Relaxed surfaces of ZnV3O4 (Pm-3m)

Miller indices refer to the conventional cell with roughly a = 4.3 Å. A slab's termination, or an adsorbate's site, needn't be the most stable one. Unless it was free, the lattice is the bulk crystal's, which may come from another functional.

A (100) slab (24 O, 18 V and 6 Zn atoms), relaxed in r2SCAN with the first 16 atoms held:
48
Lattice="4.2897 0 0 0 8.5805 0 0 0 25.2842" pbc="T T F"
V 2.145 0 11.57
V 0 2.033 11.57
O 2.145 2.145 11.57
O 0 4.178 11.57
V 2.145 4.29 11.57
V 0 6.324 11.57
O 2.145 6.435 11.57
O 0 8.468 11.57
Zn 0 0 13.715
O 2.145 0.112 13.715
O 0 2.145 13.715
V 2.145 2.257 13.715
Zn 0 4.29 13.715
O 2.145 4.403 13.715
O 0 6.435 13.715
V 2.145 6.547 13.715
O 2.145 2.118 7.277
O 0 4.149 7.349
V 2.145 4.238 7.317
O 2.145 6.409 7.277
O 0 8.439 7.349
V 2.145 8.528 7.317
V 0 1.982 7.352
V 0 6.272 7.352
O 2.145 0.113 9.417
O 0 2.146 9.433
V 2.145 2.251 9.406
Zn 0 4.278 9.422
O 2.145 4.403 9.417
O 0 6.436 9.433
V 2.145 6.541 9.406
Zn 0 8.569 9.422
O 0 4.197 15.83
O 0 8.487 15.83
V 0 2.053 15.891
O 2.145 2.141 15.851
V 2.145 4.289 15.87
V 0 6.343 15.891
O 2.145 6.431 15.851
V 2.145 8.579 15.87
V 2.145 2.24 17.93
V 2.145 6.53 17.93
O 2.145 0.089 17.987
O 0 2.18 18.026
O 2.145 4.38 17.987
O 0 6.471 18.026
Zn 0 0.042 18.057
Zn 0 4.333 18.057

A (100) slab (16 O, 12 V and 4 Zn atoms), relaxed in r2SCAN with the first 16 atoms held:
32
Lattice="4.2897 0 0 0 4.2897 0 0 0 29.8" pbc="T T F"
V 2.145 0 11.57
O 0 0 11.682
O 2.145 2.145 11.682
V 0 2.145 11.794
O 2.145 0 13.715
Zn 0 0 13.827
V 2.145 2.145 13.827
O 0 2.145 13.94
V 2.145 0 15.86
O 0 0 15.972
O 2.145 2.145 15.972
V 0 2.145 16.084
O 2.145 0 18.005
Zn 0 0 18.117
V 2.145 2.145 18.117
O 0 2.145 18.23
V 2.145 0 7.322
O 2.145 2.145 7.419
O 0 0 7.454
V 0 2.145 7.529
O 2.145 0 9.421
Zn 0 0 9.522
V 2.145 2.145 9.538
O 0 2.145 9.634
O 0 0 20.229
V 2.145 0 20.168
O 2.145 2.145 20.276
V 0 2.145 20.382
O 2.145 0 22.29
Zn 0 0 22.447
V 2.145 2.145 22.37
O 0 2.145 22.505

A (211) slab (48 O, 36 V and 12 Zn atoms), relaxed in r2SCAN:
96
Lattice="6.0665 0 0 0 14.8606 0 0 0 24.886" pbc="T T F"
Zn 0.443 0.039 6.559
Zn 0.442 7.471 6.558
O 4.536 0.479 6.765
O 4.535 7.91 6.765
V 1.549 4.163 6.929
V 1.548 11.593 6.929
V 3.185 6.819 7.41
V 3.186 14.249 7.41
O 2.975 3.029 7.48
O 0.035 3.13 7.531
O 2.975 10.46 7.481
O 0.034 10.56 7.531
V 4.571 1.902 8.108
V 4.57 9.332 8.108
V 1.469 1.782 8.225
V 1.469 9.213 8.226
O 1.618 5.552 8.388
O 4.467 5.606 8.368
O 1.618 12.982 8.388
O 4.467 13.036 8.368
O 3.035 0.616 9.106
Zn 3.12 4.327 9.116
V 6.044 4.444 9.083
O 3.035 8.046 9.107
Zn 3.12 11.757 9.116
V 6.044 11.873 9.083
O 6.001 0.76 9.263
O 6.001 8.19 9.263
O 1.517 3.105 9.962
O 4.549 3.193 10.048
V 4.569 6.84 9.96
V 1.482 6.911 10.019
O 1.516 10.535 9.962
O 4.549 10.623 10.048
V 1.483 14.342 10.019
V 4.569 14.27 9.96
V 3.025 1.907 10.867
Zn 6.04 1.954 10.878
O 3.027 5.672 10.927
O 6.061 5.655 10.911
V 3.024 9.337 10.868
Zn 6.039 9.384 10.878
O 3.027 13.103 10.927
O 6.061 13.085 10.91
O 4.531 0.655 11.731
V 1.519 4.355 11.679
O 4.53 8.086 11.731
V 1.519 11.785 11.679
O 1.497 0.717 11.772
V 4.552 4.449 11.826
O 1.497 8.148 11.772
V 4.551 11.879 11.826
O 6.06 3.131 12.576
O 3.028 3.15 12.597
Zn 3.009 6.849 12.625
V 6.06 6.899 12.639
O 3.027 10.58 12.597
O 6.06 10.561 12.576
Zn 3.009 14.279 12.625
V 6.06 14.329 12.639
V 4.517 1.892 13.485
V 1.536 1.962 13.541
O 1.519 5.611 13.456
O 4.553 5.699 13.543
V 4.516 9.323 13.485
V 1.535 9.392 13.541
O 1.519 13.041 13.456
O 4.553 13.13 13.543
O 2.97 0.611 14.241
O 2.969 8.041 14.241
O 0.004 0.759 14.399
V 3.015 4.362 14.422
Zn 0.092 4.476 14.388
O 0.004 8.19 14.399
V 3.014 11.792 14.422
Zn 0.091 11.907 14.388
O 1.438 3.196 15.132
O 4.655 3.252 15.116
O 1.437 10.626 15.132
O 4.655 10.683 15.117
V 4.506 7.021 15.279
V 4.506 14.452 15.28
V 1.54 6.903 15.398
V 1.541 14.334 15.399
O 3.07 5.676 15.975
O 6.013 5.774 16.023
O 3.071 13.106 15.976
O 6.014 13.206 16.023
V 0.153 1.987 16.095
V 0.152 9.417 16.096
V 4.584 4.642 16.574
V 4.586 12.073 16.574
O 1.506 0.894 16.738
O 1.504 8.323 16.738
Zn 3.478 1.334 16.946
Zn 3.477 8.762 16.946

A (210) slab (24 O, 18 V and 6 Zn atoms, net moment 1.7 μB), relaxed in r2SCAN with the first 20 atoms held:
48
Lattice="4.2897 0 0 0 9.593 0 0 0 26.0707" pbc="T T F"
V 0 0.86 11.067
O 2.145 0.96 11.117
O 0 5.756 11.117
V 2.145 5.856 11.167
O 0 2.778 12.026
V 2.145 2.878 12.076
Zn 0 7.675 12.076
O 2.145 7.775 12.126
O 0 0 13.035
V 0 4.697 12.985
O 2.145 4.797 13.035
V 2.145 0.1 13.085
O 0 6.615 13.944
Zn 0 1.919 13.995
O 2.145 2.02 14.045
V 2.145 6.716 13.995
V 0 8.534 14.904
O 0 3.838 14.954
V 2.145 3.938 15.004
O 2.145 8.634 14.954
O 0 7.928 7.435
V 2.145 7.76 7.485
Zn 0 0.112 8.19
V 2.145 4.951 8.198
O 2.145 0.138 8.263
O 0 4.863 8.31
V 0 6.706 9.088
O 0 1.823 9.207
V 2.145 1.912 9.237
O 2.145 6.731 9.256
Zn 0 3.787 9.965
O 2.145 3.869 10.203
O 0 8.532 10.204
V 2.145 8.687 10.16
O 0 0.932 15.751
Zn 0 5.72 15.866
O 2.145 5.832 15.918
V 2.145 0.948 16.001
O 2.145 2.879 16.783
O 0 7.552 16.793
V 0 2.739 16.861
V 2.145 7.736 16.976
O 2.145 9.418 17.645
O 0 4.694 17.724
V 2.145 4.728 17.691
Zn 0 0.733 18.538
V 0 6.551 18.546
O 2.145 6.601 18.579
